Relaxed surfaces of Pt2AsTe3 (C2/m)

Miller indices refer to the conventional cell with roughly a = 13.8 Å, b = 8.0 Å, c = 5.3 Å, beta = 89.2°. A slab's termination, or an adsorbate's site, needn't be the most stable one. Unless it was free, the lattice is the bulk crystal's, which may come from another functional.

A (001) slab with C added as an adsorbate (4 As, 1 C, 8 Pt and 12 Te atoms), relaxed in r2SCAN with the first 12 atoms held:
25
Lattice="7.9832 0 0 3.9916 6.9199 0 0 0 22.2762" pbc="T T F"
Te 7.983 5.772 5.836
Te 1.981 2.29 5.884
Te 6.002 2.29 5.884
As 3.992 5.763 6.149
Pt 7.983 3.43 7.26
Pt 3.992 3.461 7.255
Pt 5.926 6.913 7.256
Pt 10.04 6.913 7.256
As 7.983 1.146 8.384
Te 3.992 1.102 8.632
Te 5.968 4.617 8.609
Te 9.998 4.617 8.609
Te 2.008 2.037 11.121
Te 5.975 2.037 11.121
Te 7.983 5.65 11.283
As 3.992 5.496 11.373
Pt 3.992 3.21 12.511
Pt 7.983 3.271 12.471
Pt 5.905 6.655 12.625
Pt 10.061 6.655 12.625
C 7.983 1.571 13.384
Te 5.961 4.322 13.923
Te 10.006 4.322 13.923
Te 3.992 0.923 14.037
As 7.983 0.15 14.395

A (001) slab with C added as an adsorbate (4 As, 1 C, 8 Pt and 12 Te atoms), relaxed in r2SCAN with the first 12 atoms held:
25
Lattice="7.9832 0 0 3.9916 6.9199 0 0 0 22.2762" pbc="T T F"
Te 7.983 5.772 5.836
Te 1.981 2.29 5.884
Te 6.002 2.29 5.884
As 3.992 5.763 6.149
Pt 7.983 3.43 7.26
Pt 3.992 3.461 7.255
Pt 5.926 6.913 7.256
Pt 10.04 6.913 7.256
As 7.983 1.146 8.384
Te 3.992 1.102 8.632
Te 5.968 4.617 8.609
Te 9.998 4.617 8.609
Te 6.115 2.292 11.246
Te 7.973 5.772 11.205
Te 2.172 2.333 11.318
As 4.034 5.816 11.583
Pt 2.01 0.04 12.608
Pt 10.014 6.846 12.58
Pt 8.114 3.476 12.67
Pt 4.158 3.551 12.68
C 6.913 1.014 13.98
Te 10.099 4.61 14.035
Te 6.133 4.718 14.009
As 8.699 1.428 14.227
Te 5.078 1.498 14.806

A (001) slab (4 As, 8 Pt and 12 Te atoms), relaxed in r2SCAN with the first 12 atoms held:
24
Lattice="7.9832 0 0 3.9916 6.9199 0 0 0 22.2762" pbc="T T F"
Te 7.983 5.772 5.836
Te 1.981 2.29 5.884
Te 6.002 2.29 5.884
As 3.992 5.763 6.149
Pt 7.983 3.43 7.26
Pt 3.992 3.461 7.255
Pt 5.926 6.913 7.256
Pt 10.04 6.913 7.256
As 7.983 1.146 8.384
Te 3.992 1.102 8.632
Te 5.968 4.617 8.609
Te 9.998 4.617 8.609
Te 1.977 2.195 11.193
Te 6.006 2.195 11.193
Te 7.983 5.706 11.172
As 3.992 5.662 11.413
Pt 7.983 3.348 12.545
Pt 3.992 3.379 12.537
Pt 5.925 6.817 12.54
Pt 10.041 6.817 12.54
As 7.983 1.046 13.651
Te 5.968 4.521 13.915
Te 9.998 4.521 13.915
Te 3.992 1.038 13.964

A (001) slab with CH3 added as an adsorbate (4 As, 1 C, 3 H, 8 Pt and 12 Te atoms), relaxed in r2SCAN with the first 12 atoms held:
28
Lattice="7.9832 0 0 3.9916 6.9199 0 0 0 22.2762" pbc="T T F"
Te 7.983 5.772 5.836
Te 1.981 2.29 5.884
Te 6.002 2.29 5.884
As 3.992 5.763 6.149
Pt 7.983 3.43 7.26
Pt 3.992 3.461 7.255
Pt 5.926 6.913 7.256
Pt 10.04 6.913 7.256
As 7.983 1.146 8.384
Te 3.992 1.102 8.632
Te 5.968 4.617 8.609
Te 9.998 4.617 8.609
Te 1.997 2.188 11.165
Te 5.985 2.188 11.165
Te 7.983 5.667 11.224
As 3.991 5.637 11.364
Pt 3.991 3.377 12.531
Pt 7.983 3.33 12.573
Pt 5.937 6.801 12.557
Pt 10.029 6.801 12.557
As 7.983 1.028 13.573
Te 5.961 4.508 13.929
Te 10.005 4.508 13.929
Te 3.991 1.046 13.99
C 7.981 0.991 15.534
H 0.891 1.5 15.892
H 7.086 1.498 15.89
H 3.99 6.873 15.864
